Relaxed point defects in Co6Si2B (P-62m)

Each is one defect in a periodic cell, named by the atoms that it adds and removes. Nearby atoms may have rearranged, and its site needn't be the most stable one. Unless it was free, the lattice is the bulk crystal's, which may come from another functional.

Ga in place of one Si atom (B12Co72GaSi23, net moment 0.2 μB), relaxed in r2SCAN:
108
Lattice="-3.0642 5.3074 -8.1163 0 0 16.2327 9.4402 5.4503 0" pbc="T T T"
B 6.375 10.699 -6.759
Co -1.557 5.348 -5.401
Co 2.476 6.696 -5.411
Si 3.282 8.923 -5.413
Co 5.658 9.389 -5.41
Co -1.758 3.179 -4.059
Co 0.815 5.549 -4.056
Co 4.454 7.429 -4.065
B 6.372 10.697 -4.055
Si 0.08 3.752 -2.694
Co 2.402 4.097 -2.7
Co 4.739 5.316 -2.711
Co -1.566 5.353 -2.694
Co 2.482 6.703 -2.716
Si 6.322 7.141 -2.719
Si 3.273 8.92 -2.703
Co 5.644 9.386 -2.717
Co 1.074 2.095 -1.386
Co -1.814 3.166 -1.381
B 3.257 5.368 -1.359
Co 7.038 5.385 -1.353
Co 0.842 5.59 -1.379
Co 4.455 7.425 -1.356
B 6.345 10.694 -1.358
Si 2.965 1.884 0
Ga 0.08 3.75 0
Co 2.451 4.117 0
Co 4.746 5.315 0
Co -1.618 5.381 0
Co 2.478 6.705 0
Co 8.664 6.727 0
Si 6.327 7.143 0
Si 3.268 8.919 0
Co 5.642 9.382 0
Co 1.074 2.095 1.386
Co -1.814 3.166 1.381
Co 4.391 3.181 1.356
B 3.257 5.368 1.359
Co 7.038 5.385 1.353
Co 0.842 5.59 1.379
Co 4.455 7.425 1.356
B 6.345 10.694 1.358
Si 2.973 1.878 2.719
Si 0.08 3.752 2.694
Co 2.402 4.097 2.7
Co 4.739 5.316 2.711
Co -1.566 5.353 2.694
Co 2.482 6.703 2.716
Co 8.655 6.73 2.71
Si 6.322 7.141 2.719
Si 3.273 8.92 2.703
Co 5.644 9.386 2.717
Co 1.034 2.143 4.062
Co -1.758 3.179 4.059
Co 4.384 3.186 4.061
B 3.244 5.349 4.06
Co 7.03 5.378 4.058
Co 0.815 5.549 4.056
Co 4.454 7.429 4.065
B 6.372 10.697 4.055
Si 2.951 1.882 5.403
Si 0.082 3.758 5.405
Co 2.396 4.098 5.41
Co -1.557 5.348 5.401
Co 4.734 5.317 5.414
Co 2.476 6.696 5.411
Co 8.651 6.731 5.41
Si 6.328 7.146 5.412
Si 3.282 8.923 5.413
Co 5.658 9.389 5.41
Co 1.03 2.15 6.763
Co -1.758 3.181 6.759
Co 4.369 3.178 6.763
B 3.241 5.35 6.764
Co 7.03 5.377 6.763
Co 0.811 5.553 6.763
Co 4.454 7.428 6.765
B 6.375 10.699 6.759
Si 2.952 1.866 8.116
Si 0.081 3.759 8.116
Co 2.396 4.094 8.116
Co 4.732 5.315 8.116
Co -1.558 5.35 8.116
Co 2.474 6.696 8.116
Co 8.642 6.739 8.116
Si 6.325 7.145 8.116
Si 3.285 8.924 8.116
Co 5.66 9.39 8.116
Co 1.03 2.15 9.47
Co -1.758 3.181 9.473
Co 4.369 3.178 9.47
B 3.241 5.35 9.469
Co 7.03 5.377 9.47
Co 0.811 5.553 9.469
Co 4.454 7.428 9.468
Si 2.951 1.882 10.829
Si 0.082 3.758 10.828
Co 2.396 4.098 10.823
Co 4.734 5.317 10.819
Co 8.651 6.731 10.823
Si 6.328 7.146 10.82
Co 1.034 2.143 12.17
Co 4.384 3.186 12.172
B 3.244 5.349 12.173
Co 7.03 5.378 12.175
Si 2.973 1.878 13.514
Co 8.655 6.73 13.522
Co 4.391 3.181 14.877

Ga in place of one B atom (B11Co72GaSi24, net moment 0.6 μB), relaxed in r2SCAN:
108
Lattice="-3.0642 5.3074 -8.1163 0 0 16.2327 9.4402 5.4503 0" pbc="T T T"
Ga -3.038 5.263 -6.764
Co 2.433 6.686 -5.426
Co -1.407 5.301 -5.208
Co 5.553 9.32 -5.208
Co -1.801 3.12 -4.053
Co 0.826 5.419 -4.035
Co 4.334 7.445 -4.035
Si 0.087 3.64 -2.718
Co 2.448 4.057 -2.701
Co -1.54 5.309 -2.712
Co 4.702 5.359 -2.701
Co 2.432 6.688 -2.686
Si 6.244 7.195 -2.718
Co 5.612 9.438 -2.712
Co 1.193 2.133 -1.373
Co -1.855 3.212 -1.379
B -3.048 5.279 -1.353
Co 6.996 5.484 -1.373
Co 0.78 5.405 -1.35
B 3.201 5.357 -1.348
Co 4.369 7.477 -1.35
Co -0.832 1.442 -0.149
Si 3.078 1.827 -0.007
Si 0.089 3.643 0.002
Si 6.319 3.698 -0.007
Co 2.442 4.064 0
Co -1.54 5.303 0.008
Co 4.7 5.367 0
Co 2.431 6.689 0.005
Si 6.241 7.194 0.002
Co 5.618 9.435 0.008
Co 1.199 2.119 1.353
Co -1.827 3.164 1.353
Co 4.432 3.224 1.353
B -3.044 5.273 1.353
Co 0.781 5.415 1.353
B 3.199 5.36 1.353
Co 7.005 5.471 1.353
Co 4.36 7.482 1.353
Si 3.078 1.827 2.713
Si 0.089 3.643 2.704
Si 6.319 3.698 2.713
Co 2.442 4.064 2.705
Co -1.54 5.303 2.698
Co 4.7 5.367 2.705
Co 2.431 6.689 2.7
Si 6.241 7.194 2.704
Co 5.618 9.435 2.698
Co -0.832 1.442 2.854
B -0.001 0.002 4.061
Co 1.193 2.133 4.078
Co -1.855 3.212 4.085
Co 4.436 3.217 4.061
B -3.048 5.279 4.059
Co 0.78 5.405 4.055
B 3.201 5.357 4.054
Co 6.996 5.484 4.078
Co 4.369 7.477 4.055
Co -0.759 1.314 5.412
Si 3.073 1.816 5.419
Si 0.087 3.64 5.423
Si 6.331 3.698 5.419
Co 2.448 4.057 5.406
Co -1.54 5.309 5.417
Co 4.702 5.359 5.406
Co 2.432 6.688 5.391
Si 6.244 7.195 5.423
Co 5.612 9.438 5.417
Co 0.826 5.419 6.741
Co 4.334 7.445 6.741
Co 1.184 2.098 6.766
Co -1.801 3.12 6.758
Co 4.434 3.22 6.769
B 3.197 5.364 6.762
Co 7.031 5.474 6.766
Co -1.407 5.301 7.913
Co 5.553 9.32 7.913
Co -0.746 1.293 8.118
Si 3.067 1.814 8.117
Si 0.107 3.621 8.106
Si 6.336 3.701 8.117
Co 2.444 4.056 8.117
Co 4.706 5.362 8.117
Co 2.433 6.686 8.131
Si 6.251 7.168 8.106
Co 1.176 2.097 9.469
Co -1.797 3.112 9.469
Co 4.435 3.22 9.469
Co 0.779 5.408 9.469
B 3.205 5.35 9.469
Co 7.036 5.48 9.469
Co 4.368 7.479 9.469
Co -0.746 1.293 10.82
Si 3.067 1.814 10.821
Si 0.107 3.621 10.832
Si 6.336 3.701 10.821
Co 2.444 4.056 10.821
Co 4.706 5.362 10.821
Si 6.251 7.168 10.832
Co 1.184 2.098 12.172
Co 4.434 3.22 12.169
B 3.197 5.364 12.176
Co 7.031 5.474 12.172
Co -0.759 1.314 13.526
Si 3.073 1.816 13.519
Si 6.331 3.698 13.519
B -0.001 0.002 14.877
Co 4.436 3.217 14.877

Mo in place of one Co atom (B12Co71MoSi24, net moment 1.7 μB), relaxed in r2SCAN:
108
Lattice="-3.0642 5.3074 -8.1163 0 0 16.2327 9.4402 5.4503 0" pbc="T T T"
B -2.961 5.286 -6.764
Co 2.408 6.648 -5.39
Co 5.59 9.473 -5.45
Co -1.525 5.242 -5.345
Co 4.231 7.539 -4.052
Co 0.792 5.301 -4.009
Co 7.487 8.537 -4.026
B 6.357 10.708 -4.045
Si 0.078 3.533 -2.686
Co 2.47 4.014 -2.658
Co -1.529 5.234 -2.744
Co 4.7 5.431 -2.725
Co 2.408 6.661 -2.694
Si 0.091 7.087 -2.703
Si 6.137 7.25 -2.662
Co 5.582 9.474 -2.659
Co 1.227 2.064 -1.366
B -2.966 5.288 -1.345
Co 0.75 5.313 -1.348
B 3.229 5.342 -1.348
Co 7.083 5.608 -1.341
Co 4.223 7.512 -1.338
Co 7.585 8.566 -1.336
Co -0.695 1.321 0.027
Si 0.103 3.529 0.05
Si 6.332 3.82 0.038
Co 2.459 4.034 -0.036
Co 4.697 5.416 0.04
Co 2.391 6.66 -0.003
Si 0.063 7.082 0.038
Si 6.144 7.252 0
Co 5.581 9.468 -0.025
Co -1.514 5.264 0.058
Co 1.401 1.979 1.353
Co 4.436 3.187 1.353
Co 0.794 5.311 1.353
B 3.15 5.31 1.353
Co 7.054 5.635 1.353
Co 4.209 7.528 1.353
Co 7.541 8.556 1.353
B 6.385 10.698 1.353
Co -1.514 5.264 2.647
Co -0.695 1.321 2.678
Si 0.103 3.529 2.656
Si 6.332 3.82 2.668
Co 2.459 4.034 2.742
Co 4.697 5.416 2.665
Co 2.391 6.66 2.709
Si 0.063 7.082 2.667
Si 6.144 7.252 2.705
Co 5.581 9.468 2.731
Si 3.146 1.835 2.895
Co 7.083 5.608 4.046
Co 4.223 7.512 4.044
Co 7.585 8.566 4.042
Co 1.227 2.064 4.071
Co 4.548 3.296 4.075
B -2.966 5.288 4.05
Co 0.75 5.313 4.053
B 3.229 5.342 4.053
Co -0.72 1.316 5.425
Si 0.078 3.533 5.392
Si 6.35 3.838 5.444
Co 2.47 4.014 5.363
Co -1.529 5.234 5.449
Co 4.7 5.431 5.43
Co 2.408 6.661 5.4
Si 0.091 7.087 5.408
Si 6.137 7.25 5.368
Co 5.582 9.474 5.364
Co 1.304 2.001 6.743
Co 0.792 5.301 6.714
B 3.17 5.303 6.747
Co 7.487 8.537 6.732
Co 4.497 3.252 6.756
Co 7.05 5.65 6.761
Co 4.231 7.539 6.758
B 6.357 10.708 6.751
Si 0.032 3.481 7.891
Co -0.713 1.293 8.104
Si 6.336 3.833 8.103
Co 2.475 4.01 8.112
Co -1.525 5.242 8.05
Co 4.702 5.43 8.092
Co 2.408 6.648 8.096
Si 6.161 7.268 8.149
Co 5.59 9.473 8.155
Co 1.175 2.201 9.469
Co -1.775 3.137 9.469
Co 4.508 3.265 9.469
Mo 0.727 5.28 9.469
B 3.232 5.325 9.469
Co 7.065 5.609 9.469
Co 4.24 7.512 9.469
Co -0.713 1.293 10.834
Si 6.336 3.833 10.835
Co 2.475 4.01 10.826
Co 4.702 5.43 10.846
Si 6.161 7.268 10.789
Si 0.032 3.481 11.047
Co 1.304 2.001 12.195
Co 4.497 3.252 12.182
B 3.17 5.303 12.192
Co 7.05 5.65 12.177
Co -0.72 1.316 13.513
Si 6.35 3.838 13.494
Co 4.548 3.296 14.863
Si 3.146 1.835 16.043

Mo in place of one Si atom (B12Co72MoSi23, net moment 0.5 μB), relaxed in r2SCAN:
108
Lattice="-3.0642 5.3074 -8.1163 0 0 16.2327 9.4402 5.4503 0" pbc="T T T"
B -2.984 5.237 -6.76
Co -1.51 5.221 -5.38
Co 2.406 6.651 -5.397
Si 0.105 7.066 -5.364
Co 5.592 9.474 -5.401
B -3.014 5.301 -4.059
Co 4.222 7.534 -4.067
Co 0.782 5.27 -4.041
Co 7.584 8.552 -4.043
Si 0.066 7.089 -2.756
Co 2.463 4 -2.688
Co -1.519 5.239 -2.691
Co 4.693 5.43 -2.708
Co 2.414 6.666 -2.736
Si 6.131 7.255 -2.727
Co 5.576 9.485 -2.729
Si 0.088 3.528 -2.645
Co 1.346 1.963 -1.355
B -3.047 5.283 -1.357
B 3.197 5.343 -1.357
Co 0.809 5.399 -1.36
Co 7.064 5.629 -1.351
Co 4.225 7.534 -1.362
Co 7.47 8.556 -1.344
Co -0.693 1.266 0
Mo 0.088 3.546 0
Si 6.337 3.828 0
Co 2.496 4.028 0
Co -1.577 5.28 0
Co 4.702 5.427 0
Co 2.414 6.68 0
Si 0.06 7.11 0
Si 6.123 7.249 0
Co 5.551 9.483 0
Co 7.47 8.556 1.344
Co 1.346 1.963 1.355
Co 4.518 3.253 1.364
B -3.047 5.283 1.357
B 3.197 5.343 1.357
Co 0.809 5.399 1.36
Co 7.064 5.629 1.351
Co 4.225 7.534 1.362
Si 0.088 3.528 2.645
Co -0.704 1.322 2.665
Si 6.344 3.841 2.705
Co 2.463 4 2.688
Co -1.519 5.239 2.691
Co 4.693 5.43 2.708
Co 2.414 6.666 2.736
Si 6.131 7.255 2.727
Co 5.576 9.485 2.729
Si 0.066 7.089 2.756
Co 4.502 3.272 4.046
Co 0.782 5.27 4.041
Co 7.071 5.64 4.048
Co 7.584 8.552 4.043
Co 1.244 2.05 4.052
B -3.014 5.301 4.059
B 3.187 5.302 4.054
Co 4.222 7.534 4.067
Co -0.722 1.323 5.414
Si 0.088 3.536 5.42
Si 6.335 3.838 5.404
Co 2.463 4.008 5.408
Co -1.51 5.221 5.38
Co 4.692 5.423 5.411
Co 2.406 6.651 5.397
Si 0.105 7.066 5.364
Si 6.146 7.26 5.406
Co 5.592 9.474 5.401
Co 4.485 3.238 6.745
Co 1.266 2.055 6.759
B -2.984 5.237 6.76
Co 0.776 5.316 6.756
B 3.179 5.32 6.758
Co 7.053 5.626 6.759
Co 4.219 7.517 6.759
Co 7.556 8.558 6.762
Co -0.734 1.335 8.116
Si 0.094 3.54 8.116
Si 6.316 3.823 8.116
Co 2.461 4.021 8.116
Co -1.499 5.217 8.116
Co 4.686 5.414 8.116
Co 2.41 6.656 8.116
Si 0.127 7.086 8.116
Si 6.136 7.245 8.116
Co 5.581 9.451 8.116
Co 1.266 2.055 9.473
Co 4.485 3.238 9.488
Co 0.776 5.316 9.476
B 3.179 5.32 9.474
Co 7.053 5.626 9.474
Co 4.219 7.517 9.473
Co 7.556 8.558 9.471
Co -0.722 1.323 10.819
Si 0.088 3.536 10.812
Si 6.335 3.838 10.829
Co 2.463 4.008 10.824
Co 4.692 5.423 10.821
Si 6.146 7.26 10.827
Co 1.244 2.05 12.181
Co 4.502 3.272 12.186
B 3.187 5.302 12.179
Co 7.071 5.64 12.184
Si 6.344 3.841 13.527
Co -0.704 1.322 13.567
Co 4.518 3.253 14.869

Mo in place of one B atom (B11Co72MoSi24, net moment 3.4 μB), relaxed in r2SCAN:
108
Lattice="-3.0642 5.3074 -8.1163 0 0 16.2327 9.4402 5.4503 0" pbc="T T T"
Co 2.443 6.67 -5.415
Co -1.322 5.278 -5.282
Co 5.53 9.234 -5.282
Co -1.793 3.106 -4.076
Co 0.851 5.389 -4.027
Co 4.348 7.408 -4.027
Co -1.56 5.311 -2.797
Co 5.621 9.457 -2.797
Si 0.079 3.632 -2.688
Co 2.448 4.042 -2.68
Co 4.716 5.352 -2.68
Co 2.435 6.682 -2.691
Si 6.256 7.198 -2.688
Co -1.903 3.296 -1.411
B -3.061 5.301 -1.407
Co 0.771 5.41 -1.361
Co 4.37 7.487 -1.361
Co 1.189 2.116 -1.308
B 3.2 5.357 -1.348
Co 7.013 5.479 -1.308
Co -0.915 1.586 -0.098
Si 3.11 1.823 0.001
Si 0.084 3.677 0.011
Si 6.307 3.669 0.001
Co 2.441 4.068 -0.003
Co -1.547 5.33 -0.032
Co 4.697 5.37 -0.003
Co 2.432 6.688 -0.005
Si 6.214 7.216 0.011
Co 5.598 9.455 -0.032
Mo -0.009 0.016 1.353
Co 1.202 2.12 1.353
Co 4.426 3.235 1.353
Co -1.902 3.294 1.353
B -3.039 5.264 1.353
Co 0.777 5.443 1.353
B 3.196 5.366 1.353
Co 7.004 5.469 1.353
Co 4.338 7.499 1.353
Si 3.11 1.823 2.704
Si 0.084 3.677 2.694
Si 6.307 3.669 2.704
Co 2.441 4.068 2.709
Co -1.547 5.33 2.738
Co 4.697 5.37 2.709
Co 2.432 6.688 2.711
Si 6.214 7.216 2.694
Co 5.598 9.455 2.738
Co -0.915 1.586 2.804
B -0.027 0.048 3.879
Co 1.189 2.116 4.014
Co 4.434 3.22 4.047
Co 7.013 5.479 4.014
Co -1.903 3.296 4.116
B -3.061 5.301 4.112
Co 0.771 5.41 4.067
B 3.2 5.357 4.054
Co 4.37 7.487 4.067
Co -0.767 1.328 5.332
Si 3.069 1.806 5.385
Si 0.079 3.632 5.393
Si 6.342 3.696 5.385
Co 2.448 4.042 5.386
Co 4.716 5.352 5.386
Co 2.435 6.682 5.396
Si 6.256 7.198 5.393
Co -1.56 5.311 5.502
Co 5.621 9.457 5.502
Co 1.168 2.079 6.72
Co 4.439 3.211 6.739
Co 0.851 5.389 6.733
Co 7.056 5.478 6.72
Co 4.348 7.408 6.733
Co -1.793 3.106 6.782
B 3.209 5.343 6.751
Co -1.322 5.278 7.988
Co 5.53 9.234 7.988
Co -0.739 1.279 8.124
Si 3.073 1.818 8.087
Si 0.139 3.583 8.108
Si 6.329 3.698 8.087
Co 2.46 4.037 8.108
Co 4.714 5.338 8.108
Co 2.443 6.67 8.121
Si 6.267 7.121 8.108
Co 1.207 2.08 9.469
Co -1.794 3.107 9.469
Co 4.445 3.201 9.469
B 3.213 5.336 9.469
Co 0.829 5.38 9.469
Co 7.036 5.445 9.469
Co 4.367 7.423 9.469
Co -0.739 1.279 10.814
Si 0.139 3.583 10.831
Co 2.46 4.037 10.83
Co 4.714 5.338 10.83
Si 6.267 7.121 10.831
Si 3.073 1.818 10.851
Si 6.329 3.698 10.851
Co 1.168 2.079 12.219
Co 4.439 3.211 12.199
B 3.209 5.343 12.187
Co 7.056 5.478 12.219
Co -0.767 1.328 13.606
Si 3.069 1.806 13.553
Si 6.342 3.696 13.553
Co 4.434 3.22 14.891
B -0.027 0.048 15.059

Zr in place of one Co atom (B12Co71Si24Zr, net moment 0.7 μB), relaxed in r2SCAN:
108
Lattice="-3.0642 5.3074 -8.1163 0 0 16.2327 9.4402 5.4503 0" pbc="T T T"
B -2.842 5.295 -6.764
Co 5.609 9.475 -5.499
Co 2.417 6.673 -5.38
Co -1.523 5.271 -5.243
Co 4.308 7.525 -4.055
Co 0.794 5.317 -3.981
Co 7.435 8.56 -4.02
B 6.278 10.697 -4.033
Co -1.547 5.249 -2.755
Si 0.062 3.551 -2.68
Co 4.697 5.426 -2.748
Co 2.418 6.676 -2.698
Si 0.086 7.103 -2.697
Co 2.46 4.033 -2.638
Si 6.191 7.231 -2.619
Co 5.583 9.463 -2.607
Co 1.183 2.099 -1.373
B -2.952 5.293 -1.334
Co 0.724 5.339 -1.338
B 3.247 5.374 -1.348
Co 7.068 5.527 -1.335
Co 4.268 7.488 -1.336
Co 7.624 8.584 -1.32
Co 2.442 4.077 -0.051
Co 2.391 6.68 0.001
Si 6.187 7.228 -0.012
Co 5.591 9.449 -0.046
Co -0.685 1.293 0.06
Si 0.097 3.535 0.078
Si 6.329 3.772 0.067
Co -1.527 5.275 0.087
Co 4.698 5.403 0.058
Si 0.042 7.098 0.066
Co 1.438 1.977 1.353
Co 4.384 3.163 1.353
Co 0.79 5.334 1.353
B 3.142 5.325 1.353
Co 7.018 5.6 1.353
Co 4.245 7.516 1.353
Co 7.533 8.564 1.353
B 6.324 10.7 1.353
Co -0.685 1.293 2.645
Si 0.097 3.535 2.627
Si 6.329 3.772 2.639
Co -1.527 5.275 2.618
Co 4.698 5.403 2.648
Si 0.042 7.098 2.639
Co 2.391 6.68 2.705
Si 6.187 7.228 2.718
Co 2.442 4.077 2.756
Co 5.591 9.449 2.752
Si 3.123 1.905 2.977
B -2.952 5.293 4.04
Co 0.724 5.339 4.043
Co 7.068 5.527 4.04
Co 4.268 7.488 4.042
Co 7.624 8.584 4.025
Co 1.183 2.099 4.079
Co 4.556 3.327 4.08
B 3.247 5.374 4.054
Co 2.46 4.033 5.344
Si 6.191 7.231 5.325
Co 5.583 9.463 5.312
Si 0.062 3.551 5.385
Co 2.418 6.676 5.404
Si 0.086 7.103 5.402
Co -0.727 1.302 5.46
Si 6.356 3.801 5.462
Co -1.547 5.249 5.461
Co 4.697 5.426 5.454
Co 1.318 1.985 6.742
Co 4.483 3.244 6.748
Co 0.794 5.317 6.686
B 3.136 5.311 6.746
Co 7.435 8.56 6.725
B 6.278 10.697 6.739
Co 7.004 5.625 6.76
Co 4.308 7.525 6.76
Si -0.007 3.438 7.792
Co -1.523 5.271 7.948
Si 6.334 3.793 8.083
Co 2.479 4.008 8.104
Co 4.7 5.426 8.063
Co 2.417 6.673 8.085
Co 8.706 6.718 8.082
Si 6.243 7.261 8.2
Co 5.609 9.475 8.204
Co 1.097 2.228 9.469
Co -1.689 3.242 9.469
Co 4.498 3.28 9.469
Zr 0.721 5.286 9.469
B 3.28 5.343 9.469
Co 7.034 5.513 9.469
Co 4.31 7.494 9.469
Si 6.243 7.261 10.738
Co 2.479 4.008 10.834
Si 6.334 3.793 10.855
Co 4.7 5.426 10.875
Co 8.706 6.718 10.856
Si -0.007 3.438 11.146
Co 1.318 1.985 12.196
Co 4.483 3.244 12.19
B 3.136 5.311 12.192
Co 7.004 5.625 12.178
Co -0.727 1.302 13.478
Si 6.356 3.801 13.476
Co 4.556 3.327 14.858
Si 3.123 1.905 15.961

Zr in place of one Si atom (B12Co72Si23Zr, net moment 0.2 μB), relaxed in r2SCAN:
108
Lattice="-3.0642 5.3074 -8.1163 0 0 16.2327 9.4402 5.4503 0" pbc="T T T"
B -2.981 5.242 -6.75
Co -1.509 5.202 -5.366
Co 2.418 6.654 -5.409
Si 0.12 7.079 -5.37
Co 5.593 9.479 -5.399
Co 0.794 5.303 -4.06
Co 4.234 7.54 -4.081
B -3.005 5.303 -4.05
Co 7.563 8.546 -4.045
Co 2.432 6.679 -2.764
Si 0.06 7.105 -2.761
Si 0.109 3.539 -2.722
Co 2.465 4.004 -2.679
Co -1.516 5.226 -2.663
Co 4.692 5.424 -2.715
Si 6.113 7.241 -2.742
Co 5.564 9.483 -2.741
B 3.2 5.368 -1.368
Co 0.841 5.459 -1.418
Co 7.063 5.625 -1.36
Co 4.227 7.529 -1.366
Co 7.436 8.526 -1.395
B 6.364 10.721 -1.364
Zr 0.086 3.565 0
Si 6.344 3.826 0
Co 2.568 4.056 0
Co -1.644 5.332 0
Co 4.717 5.432 0
Co 2.417 6.683 0
Co 8.708 6.666 0
Si 0.047 7.089 0
Si 6.129 7.25 0
Co 5.548 9.47 0
Co 1.364 1.918 1.408
Co 4.528 3.252 1.363
B 3.2 5.368 1.368
Co 0.841 5.459 1.418
Co 7.063 5.625 1.36
Co 4.227 7.529 1.366
Co 7.436 8.526 1.395
B 6.364 10.721 1.364
Co -0.713 1.335 2.68
Si 0.109 3.539 2.722
Si 6.346 3.835 2.701
Co 2.465 4.004 2.679
Co -1.516 5.226 2.663
Co 4.692 5.424 2.715
Si 6.113 7.241 2.742
Co 5.564 9.483 2.741
Co 2.432 6.679 2.764
Si 0.06 7.105 2.761
Co 4.502 3.276 4.042
B -3.005 5.303 4.05
Co 7.563 8.546 4.045
Co 1.258 2.023 4.065
Co 0.794 5.303 4.06
B 3.188 5.296 4.062
Co 7.069 5.632 4.051
Co 4.234 7.54 4.081
Co -0.725 1.322 5.407
Si 0.094 3.536 5.395
Si 6.328 3.828 5.404
Co 2.458 4.014 5.413
Co -1.509 5.202 5.366
Co 4.694 5.421 5.418
Co 2.418 6.654 5.409
Si 0.12 7.079 5.37
Si 6.149 7.256 5.419
Co 5.593 9.479 5.399
Co 4.474 3.229 6.744
B -2.981 5.242 6.75
Co 1.253 2.07 6.757
Co 0.771 5.317 6.758
B 3.178 5.319 6.761
Co 7.049 5.611 6.757
Co 4.227 7.516 6.767
Co 7.567 8.562 6.753
Co -0.751 1.344 8.116
Si 0.09 3.55 8.116
Si 6.312 3.81 8.116
Co 2.459 4.018 8.116
Co -1.512 5.218 8.116
Co 4.687 5.407 8.116
Co 2.404 6.656 8.116
Si 0.104 7.098 8.116
Si 6.147 7.239 8.116
Co 5.586 9.441 8.116
Co 1.253 2.07 9.476
Co 4.474 3.229 9.488
Co 0.771 5.317 9.474
B 3.178 5.319 9.471
Co 7.049 5.611 9.475
Co 4.227 7.516 9.466
Co 7.567 8.562 9.48
Co -0.725 1.322 10.825
Si 0.094 3.536 10.837
Si 6.328 3.828 10.828
Co 2.458 4.014 10.82
Co 4.694 5.421 10.814
Si 6.149 7.256 10.814
Co 1.258 2.023 12.167
Co 4.502 3.276 12.19
B 3.188 5.296 12.171
Co 7.069 5.632 12.181
Si 6.346 3.835 13.532
Co -0.713 1.335 13.553
Co 1.364 1.918 14.824
Co 4.528 3.252 14.87

Zr in place of one B atom (B11Co72Si24Zr, net moment 3.2 μB), relaxed in r2SCAN:
108
Lattice="-3.0642 5.3074 -8.1163 0 0 16.2327 9.4402 5.4503 0" pbc="T T T"
Co 2.436 6.681 -5.44
Co -1.317 5.282 -5.172
Co 5.524 9.231 -5.172
Co -1.793 3.105 -4.063
Co 0.862 5.407 -4.021
Co 4.326 7.407 -4.021
Si 0.086 3.631 -2.7
Co 2.454 4.054 -2.69
Co -1.543 5.317 -2.735
Co 4.702 5.352 -2.69
Co 2.429 6.693 -2.689
Si 6.253 7.191 -2.7
Co 5.607 9.445 -2.735
Co -1.899 3.289 -1.411
B -3.046 5.276 -1.371
Co 0.78 5.412 -1.356
B 3.192 5.372 -1.352
Co 4.364 7.48 -1.356
Co 1.214 2.132 -1.348
Co 6.987 5.465 -1.348
Co -0.904 1.566 -0.241
Si 3.103 1.83 0.003
Si 0.086 3.669 -0.012
Si 6.304 3.678 0.003
Co 2.446 4.076 -0.015
Co -1.537 5.315 -0.008
Co 4.687 5.37 -0.015
Co 2.429 6.694 0.008
Si 6.22 7.21 -0.012
Co 5.606 9.439 -0.008
Zr -0.009 0.015 1.353
Co 1.215 2.185 1.353
Co -1.844 3.194 1.353
Co 4.418 3.248 1.353
B -3.036 5.258 1.353
Co 0.78 5.423 1.353
B 3.198 5.362 1.353
Co 6.94 5.49 1.353
Co 4.354 7.486 1.353
Si 3.103 1.83 2.702
Si 0.086 3.669 2.717
Si 6.304 3.678 2.702
Co 2.446 4.076 2.72
Co -1.537 5.315 2.714
Co 4.687 5.37 2.72
Co 2.429 6.694 2.697
Si 6.22 7.21 2.717
Co 5.606 9.439 2.714
Co -0.904 1.566 2.946
B -0.012 0.02 3.992
Co 1.214 2.132 4.053
Co 4.434 3.22 4.051
Co -1.899 3.289 4.116
B -3.046 5.276 4.076
Co 0.78 5.412 4.062
B 3.192 5.372 4.058
Co 6.987 5.465 4.053
Co 4.364 7.48 4.062
Co -0.758 1.312 5.402
Si 3.077 1.817 5.407
Si 0.086 3.631 5.406
Si 6.328 3.694 5.407
Co 2.454 4.054 5.395
Co -1.543 5.317 5.441
Co 4.702 5.352 5.395
Co 2.429 6.693 5.394
Si 6.253 7.191 5.406
Co 5.607 9.445 5.441
Co 1.186 2.091 6.749
Co 0.862 5.407 6.727
Co 7.037 5.468 6.749
Co 4.326 7.407 6.727
Co -1.793 3.105 6.768
Co 4.435 3.218 6.76
B 3.198 5.361 6.764
Co -1.317 5.282 7.878
Co 5.524 9.231 7.878
Co -0.733 1.269 8.11
Si 3.073 1.815 8.107
Si 0.131 3.59 8.108
Si 6.332 3.696 8.107
Co 2.451 4.048 8.117
Co 4.709 5.351 8.117
Co 2.436 6.681 8.145
Si 6.266 7.132 8.108
Co 1.195 2.083 9.469
Co -1.765 3.058 9.469
Co 4.437 3.215 9.469
B 3.209 5.342 9.469
Co 0.78 5.385 9.469
Co 7.039 5.457 9.469
Co 4.387 7.468 9.469
Co -0.733 1.269 10.828
Si 3.073 1.815 10.831
Si 0.131 3.59 10.831
Si 6.332 3.696 10.831
Co 2.451 4.048 10.821
Co 4.709 5.351 10.821
Si 6.266 7.132 10.831
Co 1.186 2.091 12.189
Co 4.435 3.218 12.178
B 3.198 5.361 12.175
Co 7.037 5.468 12.189
Co -0.758 1.312 13.536
Si 3.077 1.817 13.532
Si 6.328 3.694 13.532
B -0.012 0.02 14.946
Co 4.434 3.22 14.887
